Relaxed structures from a DFT study of an O vacancy in a stack of amorphous HfO2 and amorphous SiO2 between TiN(001) electrodes with 1.7 more O per nm²

They can include metastable forms and reference structures, such as a clean host or a free molecule. Learned potentials proposed many of the starting structures, and made any amorphous part.

A periodic cell (Hf35N65O121Si24Ti65), relaxed in HSE06:
310
Lattice="10.79 0 0 0 10.79 0 -0.2897 2.055 31.5144" pbc="T T T"
N 10.556 1.13 0.037
N 1.421 3.579 0.033
N 5.531 4.426 0.046
N 6.369 0.294 0.071
N 3.911 1.942 0.061
N 8.051 2.764 0.135
N 9.689 5.284 0.114
N 7.181 6.862 0.122
N 0.558 7.728 0.051
N 4.664 8.553 0.085
N 8.864 9.42 0.064
N 2.245 10.241 0.091
Ti 4.317 10.622 0.109
Ti 5.941 2.309 0.205
Ti 3.463 4.039 0.172
Ti 1.028 5.697 0.173
Ti 5.066 6.501 0.176
Ti 2.629 8.12 0.173
N 8.458 0.692 2.116
Ti 10.55 1.087 2.11
N 1.803 1.52 2.099
Ti 3.855 1.907 2.135
N 5.968 2.342 2.147
Ti 8.099 2.75 2.12
N 10.118 3.177 2.086
N 3.467 3.998 2.132
N 7.622 4.816 2.114
N 0.965 5.662 2.119
Ti 3.055 6.069 2.1
N 5.134 6.499 2.131
Ti 7.229 6.905 2.118
N 9.278 7.335 2.095
N 2.619 8.165 2.121
N 6.8 8.991 2.091
N 0.137 9.823 2.073
Ti 2.188 10.296 2.136
N 4.308 10.645 2.128
Ti 6.404 0.292 2.163
Ti 1.353 3.509 2.163
Ti 5.616 4.428 2.189
Ti 9.621 5.254 2.155
Ti 0.509 7.796 2.174
Ti 4.749 8.588 2.177
Ti 8.852 9.396 2.152
N 10.525 1.105 4.23
Ti 5.949 2.293 4.185
N 8.037 2.76 4.24
N 1.387 3.578 4.214
Ti 3.446 4.024 4.215
N 5.537 4.416 4.235
N 9.688 5.239 4.213
Ti 1.018 5.679 4.206
N 3.058 6.081 4.245
Ti 5.084 6.508 4.188
N 7.208 6.899 4.23
N 0.55 7.749 4.205
Ti 2.609 8.126 4.23
N 4.717 8.568 4.232
Ti 6.82 9.018 4.215
N 8.871 9.4 4.212
N 2.217 10.241 4.239
N 6.383 11.043 4.237
Ti 8.405 0.703 4.32
Ti 1.843 1.522 4.306
N 3.866 1.929 4.256
Ti 10.109 3.179 4.281
Ti 7.608 4.799 4.291
Ti 9.301 7.293 4.277
Ti 0.121 9.819 4.255
Ti 4.337 10.648 4.255
Ti 10.54 1.066 6.335
N 5.952 2.329 6.324
Ti 1.341 3.562 6.294
N 3.454 4.008 6.297
Ti 5.572 4.438 6.271
Ti 9.644 5.254 6.261
N 0.973 5.668 6.323
N 5.133 6.49 6.287
Ti 0.577 7.769 6.257
N 2.652 8.155 6.311
Ti 4.747 8.543 6.274
Ti 8.871 9.365 6.281
N 4.302 10.635 6.341
Ti 6.378 11.028 6.314
N 8.446 0.672 6.355
N 1.798 1.523 6.356
Ti 3.862 1.958 6.412
Ti 8.013 2.772 6.395
N 10.083 3.166 6.379
N 7.614 4.825 6.356
Ti 3.125 6.071 6.391
Ti 7.154 6.878 6.382
N 9.278 7.308 6.368
N 6.807 8.98 6.38
N 0.142 9.807 6.369
Ti 2.212 10.255 6.353
Ti 3.447 4.03 8.331
N 5.513 4.416 8.331
Ti 2.629 8.142 8.349
N 4.77 8.573 8.338
Ti 4.404 10.565 8.315
Ti 8.37 0.655 8.389
Ti 1.77 1.566 8.381
Ti 5.912 2.312 8.394
Ti 10.111 3.253 8.384
N 1.348 3.616 8.419
Ti 7.589 4.75 8.404
N 9.69 5.225 8.373
Ti 0.931 5.696 8.368
Ti 5.147 6.52 8.356
Ti 9.354 7.266 8.417
N 0.573 7.748 8.388
N 8.887 9.376 8.367
Ti 0.068 9.725 8.409
N 6.362 11.036 8.444
N 10.536 1.085 8.518
N 3.848 1.912 8.505
N 3.06 6.086 8.467
N 7.223 6.89 8.516
Ti 6.85 9.044 8.525
N 8.014 2.739 8.587
N 2.272 10.225 8.638
O 2.94 8.085 10.332
O 5.831 2.451 10.436
O 0.195 9.853 10.394
O 8.479 11.464 10.424
O 1.667 1.892 10.513
O 3.127 4.017 10.532
O 7.571 4.751 10.468
O 1.039 5.815 10.495
O 5.191 6.456 10.478
O 9.216 7.089 10.472
Hf 3.845 2.077 10.645
O 10.081 3.03 10.63
Hf 3.26 6.122 10.61
O 7.112 8.888 10.561
Hf 7.165 6.766 10.704
Hf 10.584 0.966 10.942
Hf 7.756 2.761 10.861
Hf 2.181 9.797 10.937
O 3.971 10.827 11.202
Hf 1.017 3.93 11.283
Hf 10.517 7.092 11.932
Hf 7.882 10.132 12.005
O 1.442 8.194 12.253
O 1.331 11.091 12.388
O 6.816 1.106 12.496
O 9.442 0.961 12.6
O 10.586 5.086 12.569
O 2.81 5.606 12.58
O 3.912 2.14 12.688
O 9.319 8.766 12.672
O 8.022 3.417 12.841
O 7.047 6.614 12.85
O 6.055 9.453 12.964
O 5.23 4.398 13.234
Hf 4.957 11.221 13.2
O 1.481 3.172 13.287
Hf 2.188 7.154 13.801
Hf 3.443 3.97 13.893
Hf 6.994 4.788 13.894
Hf 8.268 1.73 14.04
O -0.086 7.134 14.049
Hf 1.805 1.088 14.173
O 4.092 7.68 14.199
Hf 6.107 7.881 14.207
O 8.19 10.387 14.31
O 3.314 10.429 14.354
Hf -0.08 4.485 14.546
Hf 9.811 8.932 14.683
O 10.044 2.623 14.775
O 1.866 5.454 14.934
O 0.24 10.621 14.852
O 3.468 2.181 15.015
O 5.889 11.652 14.985
O 8.812 5.236 15.074
O 6.923 3.283 15.428
O 6.362 6.125 15.441
O 7.949 8.13 15.359
O 1.711 8.248 15.468
O 4.317 4.338 15.749
O 5.561 9.093 15.859
Hf 3.517 9.074 15.983
O 8.37 1.336 16.088
O 1.419 1.702 16.247
Hf 5.072 2.41 16.196
Hf 7.171 10.37 16.195
Hf 10.356 11.721 16.5
O 0.183 4.837 16.601
Hf 8.269 6.461 16.574
O 9.303 9.89 16.716
Hf 1.286 6.614 16.803
O 10.077 7.434 16.797
O 3.429 7.055 16.869
Hf 4.924 5.748 16.986
Hf 7.857 2.971 17.333
O 6.436 1.185 17.474
O 3.014 10.259 17.459
O 9.793 2.508 17.773
O 6.577 6.703 17.89
O 4.034 2.31 17.966
Hf 2.212 1.339 18.07
O 8.64 4.898 18.08
O 1.234 8.244 18.141
O 0.453 10.879 18.121
O 7.134 9.709 18.194
Hf 10.151 8.987 18.393
Hf 0.023 4.093 18.492
O 1.4 5.661 18.632
O 4.203 4.973 18.661
O 1.446 2.902 19.03
O 4.45 8.711 18.953
O 8.73 7.584 19.229
O 7.416 2.493 19.265
Hf 5.357 3.337 19.298
Hf 6.244 8.197 19.255
Hf 2.518 9.109 19.41
Hf 7.12 11.304 19.452
O 9.025 10.622 19.997
O 2.751 11.187 19.982
O 5.279 1.325 20.113
Hf 2.769 5.635 20.134
Hf 8.316 5.793 20.055
O 0.347 9.235 20.265
O 6.734 4.512 20.497
O 10.021 4.659 20.451
O 2.753 7.502 20.512
O 6.04 6.856 20.753
O 6.586 9.639 20.758
Si 3.956 11.654 20.959
O 4.351 4.675 21.056
Si 10.076 10.092 21.147
Si 5.724 5.421 21.444
O 1.576 4.94 21.509
O 4.324 10.307 21.761
O 3.711 2.128 21.937
Si 0.123 4.444 21.884
O 8.309 6.147 21.972
O 0.087 11.211 21.96
Si 5.863 9.966 22.166
O 0.11 2.896 22.279
O 9.315 9.186 22.267
O 6.633 11.324 22.611
O 5.824 5.357 23.035
Si 0.437 1.541 23.053
O 10.309 5.204 23.164
O 5.781 8.886 23.354
Si 8.89 5.924 23.457
O 1.97 12.139 23.524
Si 3.411 2.031 23.554
O 6.59 2.93 23.636
O 0.677 8.507 23.599
Si 9.85 8.7 23.726
Si 6.26 12.179 23.949
O 3.235 9.257 24.037
Si 6.453 4.441 24.213
O 9.123 7.343 24.163
O 4.654 11.979 24.181
O 3.338 3.373 24.441
O 7.936 5.039 24.428
O 10.406 12.154 24.426
Si 4.671 8.67 24.518
Si 1.792 8.933 24.696
O 4.398 7.109 24.846
O 9.562 9.767 24.899
O 7.104 11.556 25.132
O 1.261 10.253 25.441
O 5.484 4.391 25.513
Si -0.223 10.906 25.466
Si 3.919 4.026 25.821
O 1.993 7.721 25.753
O 5.131 9.302 25.935
O 3.023 5.328 26.127
Si 3.334 6.881 26.072
Si 7.184 11.626 26.749
O 7.906 2.242 27.042
O 10.293 11.366 26.958
O 3.751 3.178 27.174
O 7.893 10.251 27.222
O 5.655 11.787 27.265
O 4.005 7.46 27.435
Si 4.928 8.798 27.483
O 8.26 4.838 27.643
O 8.69 7.532 27.667
O 1.73 12.451 27.688
O 10.217 3.021 27.881
Si 8.623 3.299 28.038
Si 0.148 12.371 28.056
O 6.332 8.511 28.187
Si 7.919 8.913 28.161
Si 2.843 2.592 28.395
O 4.182 9.952 28.358
Si 8.561 6.154 28.573
Si 5.016 11.329 28.674
O 3.951 12.458 29.251
O 2.085 3.545 29.431
O 8.12 2.954 29.528
O 9.809 5.677 29.508
O 8.671 9.298 29.534
O -0.069 11.807 29.533
O 7.346 6.52 29.589
O 6.247 11.09 29.643
Ti 8.141 2.778 31.329
Ti 1.646 3.596 31.287
Ti 9.889 5.284 31.318
Ti 8.976 9.335 31.327
Ti 7.262 6.836 31.376
Ti -0.184 11.863 31.358
N 2.763 8.139 31.459
Ti 6.52 11.111 31.482

A periodic cell (Hf35N65O122Si24Ti65), relaxed in HSE06:
311
Lattice="10.79 0 0 0 10.79 0 -0.2897 2.055 31.5144" pbc="T T T"
N 10.559 1.132 0.034
N 1.425 3.582 0.029
N 5.535 4.428 0.042
N 0.562 7.73 0.047
N 6.372 0.296 0.067
N 3.915 1.944 0.056
N 8.056 2.767 0.13
N 9.693 5.286 0.11
N 7.184 6.863 0.118
N 4.668 8.556 0.081
N 8.869 9.422 0.06
N 2.25 10.243 0.089
Ti 4.32 10.621 0.105
Ti 5.944 2.311 0.201
Ti 3.467 4.043 0.167
Ti 1.032 5.697 0.169
Ti 5.07 6.504 0.172
Ti 2.632 8.122 0.169
N 8.462 0.694 2.111
Ti 10.554 1.089 2.107
N 1.807 1.522 2.094
Ti 3.861 1.91 2.13
N 5.973 2.345 2.142
Ti 8.101 2.754 2.116
N 10.122 3.179 2.082
N 3.471 4 2.128
N 7.626 4.819 2.109
N 0.969 5.664 2.115
Ti 3.059 6.071 2.095
N 5.138 6.501 2.127
Ti 7.234 6.906 2.114
N 9.283 7.338 2.09
N 2.624 8.167 2.117
N 6.804 8.993 2.087
Ti 8.856 9.398 2.148
N 0.141 9.826 2.069
Ti 2.192 10.297 2.133
N 4.312 10.647 2.124
Ti 6.409 0.296 2.159
Ti 1.357 3.512 2.159
Ti 5.62 4.431 2.185
Ti 9.625 5.257 2.151
Ti 0.513 7.798 2.17
Ti 4.754 8.59 2.173
N 10.53 1.108 4.225
Ti 5.953 2.295 4.179
N 8.042 2.763 4.235
N 1.392 3.581 4.209
Ti 3.45 4.028 4.211
N 5.542 4.418 4.23
N 9.693 5.242 4.208
Ti 1.023 5.679 4.202
N 3.062 6.083 4.24
Ti 5.089 6.512 4.183
N 7.213 6.902 4.226
N 0.555 7.751 4.2
Ti 2.614 8.126 4.225
N 4.721 8.571 4.227
Ti 6.824 9.021 4.207
N 8.876 9.403 4.208
N 2.222 10.244 4.235
N 6.386 11.046 4.232
Ti 8.409 0.706 4.314
Ti 1.848 1.528 4.3
N 3.871 1.931 4.251
Ti 10.114 3.18 4.277
Ti 7.612 4.802 4.287
Ti 9.305 7.297 4.273
Ti 0.126 9.824 4.251
Ti 4.341 10.649 4.253
Ti 10.545 1.067 6.329
N 5.958 2.331 6.319
Ti 1.347 3.566 6.289
N 3.46 4.011 6.293
Ti 5.577 4.44 6.266
Ti 9.648 5.258 6.257
N 0.978 5.671 6.318
N 5.138 6.493 6.282
Ti 0.582 7.772 6.252
N 2.657 8.158 6.306
Ti 4.753 8.547 6.27
Ti 8.876 9.366 6.276
Ti 2.217 10.256 6.348
N 4.307 10.637 6.335
Ti 6.383 11.031 6.308
N 8.451 0.674 6.35
N 1.803 1.525 6.351
Ti 3.867 1.958 6.407
Ti 8.017 2.776 6.388
N 10.088 3.169 6.373
N 7.619 4.828 6.351
Ti 3.13 6.075 6.386
Ti 7.16 6.88 6.375
N 9.283 7.312 6.363
N 6.812 8.983 6.375
N 0.147 9.809 6.364
Ti 3.452 4.034 8.325
N 5.519 4.418 8.326
Ti 2.634 8.142 8.344
N 4.776 8.575 8.333
Ti 4.41 10.566 8.309
Ti 8.375 0.658 8.383
Ti 1.775 1.571 8.376
Ti 5.917 2.316 8.389
Ti 10.118 3.256 8.378
N 1.354 3.619 8.416
Ti 7.594 4.755 8.398
N 9.696 5.228 8.367
Ti 0.938 5.697 8.363
Ti 5.154 6.526 8.351
Ti 9.359 7.269 8.412
N 0.579 7.751 8.383
N 8.893 9.379 8.363
Ti 0.073 9.73 8.405
N 6.367 11.04 8.438
N 10.541 1.088 8.512
N 3.853 1.915 8.498
N 3.067 6.088 8.461
N 7.229 6.895 8.51
Ti 6.857 9.049 8.524
N 8.019 2.744 8.579
N 2.279 10.228 8.633
O 2.946 8.088 10.327
O 8.476 0.682 10.419
O 5.84 2.448 10.432
O 0.199 9.855 10.388
O 1.672 1.893 10.506
O 3.134 4.018 10.532
O 7.577 4.758 10.457
O 1.048 5.817 10.49
O 5.199 6.46 10.472
O 9.223 7.091 10.466
Hf 3.854 2.074 10.637
O 10.088 3.033 10.62
Hf 3.27 6.126 10.604
O 7.116 8.895 10.557
Hf 7.172 6.773 10.702
Hf 10.588 0.966 10.937
Hf 7.767 2.77 10.853
Hf 2.189 9.801 10.928
O 3.979 10.827 11.2
Hf 1.023 3.931 11.273
Hf 10.524 7.096 11.926
Hf 7.884 10.144 12.006
O 1.446 8.198 12.245
O 1.337 11.094 12.379
O 6.817 1.117 12.518
O 9.447 0.954 12.591
O 10.605 5.091 12.569
O 2.838 5.619 12.577
O 3.908 2.136 12.681
O 9.32 8.775 12.659
O 8.069 3.426 12.817
O 7.066 6.615 12.844
O 6.06 9.455 12.966
O 5.261 4.386 13.206
Hf 4.961 11.22 13.208
O 1.496 3.178 13.281
Hf 2.197 7.164 13.797
Hf 3.466 3.975 13.857
Hf 7.021 4.774 13.88
Hf 8.28 1.741 14.046
O -0.088 7.148 14.041
Hf 1.824 1.091 14.159
O 4.104 7.682 14.196
Hf 6.119 7.874 14.203
O 3.317 10.421 14.344
O 8.192 10.39 14.312
Hf -0.058 4.482 14.544
Hf 9.814 8.939 14.664
O 10.068 2.617 14.772
O 0.257 10.618 14.837
O 1.866 5.473 14.919
O 3.506 2.175 15.002
O 5.864 11.619 15.02
O 8.835 5.227 15.09
O 6.981 3.21 15.33
O 6.375 6.111 15.435
O 7.967 8.119 15.356
O 1.72 8.251 15.467
O 4.306 4.357 15.706
O 5.578 9.071 15.865
Hf 3.532 9.072 15.981
O 8.405 1.316 16.092
O 1.446 1.699 16.231
Hf 5.096 2.429 16.173
Hf 7.179 10.362 16.204
Hf 10.388 11.702 16.486
O 0.244 4.82 16.604
Hf 8.277 6.457 16.575
O 9.325 9.875 16.712
Hf 1.304 6.622 16.804
O 10.088 7.41 16.822
O 3.44 7.065 16.864
Hf 4.932 5.742 16.981
Hf 7.916 2.926 17.348
O 3.03 10.272 17.448
O 6.477 1.194 17.48
O 6.095 3.943 17.574
O 9.849 2.505 17.755
O 4.053 2.31 17.944
O 6.582 6.718 17.898
Hf 2.236 1.346 18.053
O 8.709 4.899 18.093
O 1.249 8.26 18.135
O 0.477 10.879 18.117
O 7.137 9.705 18.203
Hf 10.163 8.984 18.392
Hf 0.064 4.095 18.489
O 4.103 5.007 18.657
O 1.374 5.704 18.672
O 4.45 8.739 18.943
O 1.498 2.918 19.032
O 7.475 2.48 19.291
Hf 5.301 3.407 19.346
O 8.749 7.584 19.253
Hf 6.229 8.195 19.271
Hf 2.521 9.132 19.406
Hf 7.122 11.311 19.458
Hf 8.393 5.778 20.036
O 9.028 10.629 19.986
O 2.761 11.206 19.975
O 5.271 1.393 20.132
Hf 2.758 5.668 20.147
O 0.353 9.249 20.266
O 6.742 4.587 20.445
O 10.07 4.657 20.47
O 2.75 7.534 20.521
O 5.881 6.906 20.792
O 6.584 9.649 20.761
O 4.386 4.602 21.005
Si 3.953 11.674 20.966
Si 10.079 10.11 21.14
Si 5.719 5.442 21.434
O 1.61 4.965 21.563
O 4.326 10.325 21.757
Si 0.155 4.459 21.915
O 0.082 11.242 21.944
O 3.687 2.135 21.955
O 8.268 6.151 21.956
Si 5.86 9.972 22.169
O 0.148 2.919 22.328
O 9.315 9.212 22.265
O 6.634 11.326 22.613
O 5.788 5.333 23.022
Si 0.445 1.539 23.066
O 10.289 5.235 23.159
Si 8.861 5.941 23.441
O 5.773 8.894 23.358
O 1.971 12.105 23.544
Si 3.403 2.017 23.571
O 6.59 2.927 23.641
O 0.665 8.51 23.6
Si 9.838 8.712 23.723
O 3.224 9.257 24.037
Si 6.261 12.176 23.954
O 9.09 7.362 24.143
Si 6.437 4.439 24.208
O 4.655 11.973 24.186
O 7.912 5.057 24.415
O 10.403 12.147 24.431
O 3.321 3.358 24.459
Si 4.661 8.673 24.518
Si 1.782 8.93 24.698
O 4.392 7.11 24.845
O 9.552 9.768 24.906
O 7.105 11.553 25.135
O 5.473 4.392 25.51
O 1.253 10.243 25.454
Si -0.229 10.902 25.475
O 1.985 7.714 25.749
Si 3.911 4.024 25.829
O 5.12 9.305 25.935
O 3.016 5.328 26.129
Si 3.329 6.88 26.072
Si 7.183 11.628 26.752
O 7.905 2.244 27.04
O 10.289 11.368 26.964
O 3.755 3.183 27.186
O 7.891 10.253 27.224
O 5.652 11.789 27.265
O 3.999 7.461 27.434
Si 4.924 8.799 27.483
O 8.26 4.84 27.638
O 8.689 7.533 27.662
O 1.731 12.455 27.684
O 10.217 3.025 27.876
Si 8.624 3.302 28.035
Si 0.15 12.376 28.056
O 6.33 8.51 28.181
Si 7.918 8.912 28.16
Si 2.842 2.592 28.4
O 4.181 9.952 28.361
Si 8.562 6.156 28.569
Si 5.017 11.329 28.675
O 3.95 12.457 29.253
O 2.082 3.545 29.432
O 8.123 2.956 29.525
O 9.811 5.678 29.503
O 8.672 9.297 29.531
O -0.064 11.812 29.533
O 7.348 6.523 29.584
O 6.251 11.091 29.64
Ti 8.145 2.781 31.327
Ti 1.649 3.599 31.292
Ti 9.891 5.286 31.314
Ti 8.981 9.337 31.324
Ti 7.266 6.838 31.373
Ti -0.182 11.867 31.357
N 2.767 8.141 31.454
Ti 6.524 11.114 31.481
